Relaxed structures: Ibam SiS2(110) on R-3m CdCN2(11-20)

4 cells of SiS2(110) on 4 of CdCN2(11-20), with [1-1-1] along [1-100]; the film is strained by −0.1% and −2.1% in the plane and +0.6% along its normal. The learned potential PET-MAD placed the film on the substrate, for up to three pairs of terminations. DFT then relaxed up to 6 Å on each side of the interface, with the rest of the substrate held and the rest of the film rigid, and the same atoms of each slab alone.

The interface (44 C, 44 Cd, 88 N, 64 S and 32 Si atoms), relaxed in r2SCAN+rVV10:
272
Lattice="-2.3672 5.6427 0 -18.7232 -5.6427 0 0 0 51.2" pbc="T T F"
N -18.281 -3.518 6.779
N -13.009 -3.518 6.779
C -17.266 -2.825 6.767
C -11.993 -2.825 6.767
N -16.252 -2.129 6.777
N -10.979 -2.129 6.777
N -10.103 2.125 6.779
N -4.831 2.125 6.779
C -9.088 2.818 6.767
C -3.815 2.818 6.767
N -8.074 3.514 6.777
N -2.801 3.514 6.777
Cd -21.083 -0.002 6.978
Cd -15.811 -0.002 6.978
Cd -10.538 -0.002 6.978
Cd -5.266 -0.002 6.978
Cd -19.903 -2.82 8.397
Cd -14.631 -2.82 8.397
Cd -9.358 -2.82 8.397
Cd -6.453 2.823 8.397
N -19.53 -0.567 8.599
N -14.257 -0.567 8.599
N -8.984 -0.567 8.599
N -3.712 -0.567 8.599
C -18.446 0.001 8.582
C -13.174 0.001 8.582
C -7.901 0.001 8.582
C -2.629 0.001 8.582
N -17.365 0.571 8.592
N -12.092 0.571 8.592
N -6.819 0.571 8.592
N -1.547 0.571 8.592
Cd -18.721 -5.642 10.326
N -18.397 -3.313 10.269
N -13.124 -3.313 10.269
C -17.271 -2.821 10.275
C -11.998 -2.821 10.275
N -16.145 -2.328 10.269
N -10.873 -2.328 10.269
Cd -15.815 0.001 10.326
Cd -10.543 0.001 10.326
Cd -5.27 0 10.326
N -10.219 2.33 10.269
N -4.946 2.33 10.269
C -9.093 2.821 10.275
C -3.82 2.821 10.275
N -7.967 3.315 10.269
N -2.695 3.315 10.269
Cd -14.634 -2.821 12.04
Cd -9.362 -2.821 12.04
N -19.588 -0.476 12.04
N -14.316 -0.476 12.04
N -9.043 -0.476 12.04
N -3.77 -0.476 12.04
C -18.454 0 12.04
C -13.181 0 12.04
C -7.909 0 12.04
C -2.636 0 12.04
N -17.32 0.476 12.04
N -12.047 0.476 12.04
N -6.775 0.476 12.04
N -1.502 0.476 12.04
Cd -6.456 2.821 12.04
Cd -1.184 2.821 12.04
N -18.405 -3.297 13.807
N -13.132 -3.297 13.807
C -17.27 -2.821 13.807
C -11.998 -2.821 13.807
N -16.136 -2.345 13.807
N -10.864 -2.345 13.807
Cd -15.818 0 13.807
Cd -10.545 0 13.807
Cd -5.273 0 13.807
Cd 0 0 13.807
N -10.227 2.346 13.807
N -4.954 2.346 13.807
C -9.092 2.821 13.807
C -3.82 2.821 13.807
N -7.958 3.297 13.807
N -2.686 3.297 13.807
Cd -14.634 -2.821 15.573
Cd -9.362 -2.821 15.573
N -19.588 -0.476 15.573
N -14.316 -0.476 15.573
N -9.043 -0.476 15.573
N -3.77 -0.476 15.573
C -18.454 0 15.573
C -13.181 0 15.573
C -7.909 0 15.573
C -2.636 0 15.573
N -17.32 0.476 15.573
N -12.047 0.476 15.573
N -6.775 0.476 15.573
N -1.502 0.476 15.573
Cd -6.456 2.821 15.573
Cd -1.184 2.821 15.573
N -18.405 -3.297 17.34
N -13.132 -3.297 17.34
C -17.27 -2.821 17.34
C -11.998 -2.821 17.34
N -16.136 -2.346 17.34
N -10.864 -2.346 17.34
Cd -15.818 0 17.34
Cd -10.545 0 17.34
Cd -5.273 0 17.34
Cd 0 0 17.34
N -10.227 2.346 17.34
N -4.954 2.346 17.34
C -9.092 2.821 17.34
C -3.82 2.821 17.34
N -7.958 3.297 17.34
N -2.686 3.297 17.34
Cd -14.634 -2.821 19.106
Cd -9.362 -2.821 19.106
N -19.588 -0.476 19.106
N -14.316 -0.476 19.106
N -9.043 -0.476 19.106
N -3.77 -0.476 19.106
C -18.454 0 19.106
C -13.181 0 19.106
C -7.909 0 19.106
C -2.636 0 19.106
N -17.32 0.476 19.106
N -12.047 0.476 19.106
N -6.775 0.476 19.106
N -1.502 0.476 19.106
Cd -6.456 2.821 19.106
Cd -1.184 2.821 19.106
Cd -18.711 -5.607 20.841
Cd -10.537 -0.031 20.846
Cd -5.268 0.033 20.812
N -10.205 2.305 20.82
N -4.93 2.368 20.798
C -9.087 2.814 20.837
C -3.804 2.854 20.846
N -18.398 -3.27 20.865
N -13.122 -3.324 20.862
C -11.987 -2.852 20.873
C -17.258 -2.81 20.879
N -16.117 -2.35 20.903
N -10.854 -2.376 20.889
Cd -15.806 -0.013 20.857
N -7.97 3.327 20.855
N -2.674 3.337 20.9
N -3.715 -0.451 22.52
C -7.884 -0.013 22.549
N -6.806 0.57 22.546
N -14.252 -0.553 22.588
N -8.963 -0.589 22.55
N -19.553 -0.445 22.59
C -13.135 -0.053 22.616
C -18.423 0.026 22.627
C -2.609 0.072 22.569
N -12.016 0.45 22.646
N -1.501 0.591 22.615
Cd -6.453 2.887 22.622
Cd -14.576 -2.845 22.733
Cd -19.89 -2.745 22.725
N -17.292 0.496 22.665
Cd -11.658 2.761 22.684
N -9.931 2.052 24.126
N -4.805 2.256 24.078
Cd -5.241 0.088 24.154
C -8.977 2.818 24.225
Cd -18.702 -5.546 24.267
N -12.884 -3.536 24.278
N -18.281 -3.378 24.322
C -11.844 -2.889 24.346
Cd -10.444 -0.074 24.272
Cd -15.737 -0.028 24.31
C -3.798 2.932 24.254
N -8.019 3.583 24.297
C -17.213 -2.777 24.381
N -16.133 -2.185 24.428
N -10.802 -2.234 24.396
N -2.763 3.579 24.421
S -19.091 -0.276 26.343
S -13.59 -1.148 26.358
S -3.978 1.095 26.778
S -10.18 3.285 26.887
S -16.106 1.06 27.539
S -10.474 -0.186 27.585
S -19.468 -3.492 27.795
Si -14.205 -2.52 27.872
Si -18.192 0.868 27.919
Si -19.818 -1.404 28.011
Si -12.561 -0.304 28.026
S -6.844 3.596 28.095
S -16.304 -2.717 28.18
Si -2.824 2.111 28.235
Si -10.811 1.821 28.262
S -3.193 4.208 28.374
Si -6.564 -1.879 28.523
Si -4.614 0.031 28.499
S -12.917 1.721 28.582
S -6.677 0.189 29.001
S -13.189 -1.664 29.541
S -18.792 -0.349 29.562
S -3.385 0.985 29.961
S -9.651 2.372 29.968
S -19.109 -3.659 31.507
S -9.776 -0.825 31.511
S -15.63 0.584 31.509
S -6.256 3.393 31.511
S -15.889 -2.765 32.665
S -6.527 0.056 32.665
S -12.392 1.467 32.665
S -3.03 4.288 32.665
Si -17.971 -2.822 33.097
Si -10.354 -2.119 33.1
Si -16.218 -0.709 33.1
Si -8.61 -0.001 33.097
Si -0.992 0.702 33.1
Si -14.474 1.41 33.097
Si -6.857 2.113 33.1
Si -5.113 4.231 33.097
S -12.436 -2.176 33.533
S -18.301 -0.766 33.533
S -3.075 0.645 33.533
S -8.939 2.056 33.533
S -18.559 -4.115 34.684
S -9.197 -1.294 34.684
S -15.061 0.117 34.684
S -5.7 2.938 34.684
S -15.378 -3.247 36.354
S -6.017 -0.426 36.354
S -11.881 0.985 36.354
S -2.519 3.806 36.354
S -12.138 -2.365 37.506
S -18.002 -0.954 37.506
S -2.776 0.456 37.506
S -8.641 1.867 37.506
Si -15.964 -4.54 37.941
Si -14.22 -2.422 37.938
Si -6.603 -1.719 37.941
Si -20.085 -1.011 37.938
Si -12.467 -0.308 37.941
Si -4.859 0.399 37.938
Si -10.723 1.81 37.938
Si -3.106 2.513 37.941
S -18.047 -4.598 38.374
S -8.685 -1.776 38.374
S -14.55 -0.366 38.374
S -5.188 2.456 38.374
S -14.807 -3.715 39.525
S -5.446 -0.893 39.525
S -11.31 0.517 39.525
S -1.949 3.339 39.525
S -11.558 -2.827 41.224
S -17.422 -1.416 41.224
S -2.196 -0.005 41.224
S -8.06 1.405 41.224
S -17.716 -4.737 42.499
S -8.354 -1.915 42.499
S -14.219 -0.505 42.499
S -4.857 2.317 42.499
Si -18.064 -2.661 42.825
Si -10.459 -1.955 42.822
Si -16.323 -0.544 42.822
Si -8.703 0.161 42.825
Si -1.097 0.867 42.822
Si -14.567 1.571 42.825
Si -6.961 2.277 42.822
Si -5.205 4.393 42.825
S -14.299 -4.115 43.175
S -4.938 -1.294 43.175
S -10.802 0.117 43.175
S -1.44 2.938 43.175
S -11.109 -3.193 44.427
S -16.974 -1.782 44.427
S -1.748 -0.372 44.427
S -7.612 1.039 44.427

The strained slab of Ibam SiS2(110) alone (64 S and 32 Si atoms), relaxed in r2SCAN+rVV10:
96
Lattice="-2.3672 5.6427 0 -18.7232 -5.6427 0 0 0 32" pbc="T T F"
S -13.464 -1.383 7.097
S -19.329 0.029 7.097
S -4.104 1.44 7.098
S -9.967 2.849 7.098
S -19.644 -3.276 8.349
S -10.281 -0.456 8.349
S -16.146 0.955 8.348
S -6.785 3.776 8.35
Si -15.879 -4.732 8.7
Si -14.12 -2.615 8.701
Si -6.517 -1.911 8.701
Si -19.985 -1.204 8.701
Si -12.381 -0.501 8.7
Si -4.759 0.207 8.702
Si -10.623 1.617 8.702
Si -3.02 2.321 8.701
S -16.226 -2.655 9.029
S -6.864 0.166 9.03
S -12.728 1.577 9.029
S -3.368 4.399 9.029
S -13.031 -1.737 10.309
S -18.896 -0.326 10.309
S -3.671 1.085 10.309
S -9.534 2.495 10.31
S -19.143 -3.64 11.996
S -9.782 -0.819 11.996
S -15.646 0.592 11.996
S -6.285 3.413 11.996
S -15.905 -2.756 13.149
S -6.544 0.066 13.149
S -12.408 1.476 13.149
S -3.047 4.298 13.149
Si -17.988 -2.813 13.581
Si -10.37 -2.11 13.584
Si -16.235 -0.699 13.584
Si -8.626 0.009 13.581
Si -1.009 0.712 13.584
Si -14.491 1.419 13.581
Si -6.873 2.123 13.584
Si -5.129 4.241 13.581
S -12.453 -2.167 14.017
S -18.317 -0.756 14.017
S -3.091 0.655 14.017
S -8.956 2.065 14.017
S -18.575 -4.105 15.167
S -9.213 -1.284 15.167
S -15.078 0.127 15.167
S -5.716 2.948 15.167
S -15.394 -3.238 16.838
S -6.033 -0.416 16.838
S -11.897 0.994 16.838
S -2.536 3.816 16.838
S -12.154 -2.355 17.99
S -18.019 -0.945 17.99
S -2.793 0.466 17.99
S -8.657 1.877 17.99
Si -15.981 -4.531 18.425
Si -14.237 -2.412 18.422
Si -6.619 -1.709 18.425
Si -20.101 -1.002 18.422
Si -12.484 -0.299 18.425
Si -4.875 0.409 18.422
Si -10.739 1.82 18.422
Si -3.122 2.523 18.425
S -18.063 -4.588 18.858
S -8.702 -1.767 18.858
S -14.566 -0.356 18.858
S -5.204 2.465 18.858
S -14.824 -3.705 20.009
S -5.462 -0.884 20.009
S -11.327 0.527 20.009
S -1.965 3.348 20.009
S -11.574 -2.817 21.708
S -17.438 -1.406 21.708
S -2.212 0.004 21.708
S -8.077 1.415 21.708
S -17.732 -4.727 22.983
S -8.371 -1.906 22.983
S -14.235 -0.495 22.983
S -4.873 2.326 22.983
Si -18.081 -2.651 23.309
Si -10.475 -1.945 23.306
Si -16.339 -0.534 23.306
Si -8.719 0.17 23.309
Si -1.113 0.876 23.306
Si -14.583 1.581 23.309
Si -6.978 2.287 23.306
Si -5.222 4.402 23.309
S -14.316 -4.106 23.66
S -4.954 -1.284 23.66
S -10.818 0.126 23.66
S -1.457 2.947 23.66
S -11.126 -3.184 24.911
S -16.99 -1.773 24.911
S -1.764 -0.362 24.911
S -7.628 1.048 24.911
